Relaxed crystal structures

SbTe2Se6 (P-1), relaxed in r2SCAN+rVV10:
{"group": "P-1", "cell": {"a": 8.196, "b": 7.773, "c": 9.676, "alpha": 105.18, "beta": 85.98, "gamma": 109.57}, "sites": [["Sb", "2i", 0.652, 0.9051, 0.7539], ["Te", "2i", 0.8523, 0.3085, 0.1712], ["Te", "2i", 0.271, 0.5478, 0.4828], ["Se", "2i", 0.0682, 0.1681, 0.0161], ["Se", "2i", 0.6967, 0.4017, 0.9955], ["Se", "2i", 0.4725, 0.1381, 0.8723], ["Se", "2i", 0.5749, 0.791, 0.4807], ["Se", "2i", 0.1108, 0.7964, 0.5203], ["Se", "2i", 0.0631, 0.8352, 0.2925]]}

Sn3Te2Se (P-3m1), relaxed in r2SCAN+rVV10:
{"group": "P-3m1", "cell": {"a": 4.398, "c": 10.709}, "sites": [["Sn", "1a", 0, 0, 0], ["Sn", "2d", "1/3", "2/3", 0.3481], ["Te", "2d", "1/3", "2/3", 0.826], ["Se", "1b", 0, 0, 0.5]]}

SbTeSe4 (P-1), relaxed in r2SCAN+rVV10:
{"group": "P-1", "cell": {"a": 7.016, "b": 9.536, "c": 8.44, "alpha": 124.13, "beta": 87.18, "gamma": 118.88}, "sites": [["Sb", "2i", 0.3535, 1.0397, 0.7809], ["Te", "2i", 0.4593, 0.3494, 0.5597], ["Se", "2i", 0.074, 0.1273, -0.024], ["Se", "2i", 0.2311, 0.9943, 0.4555], ["Se", "2i", 0.2146, 0.4935, 0.7232], ["Se", "2i", 0.3027, 0.5911, 0.0478]]}
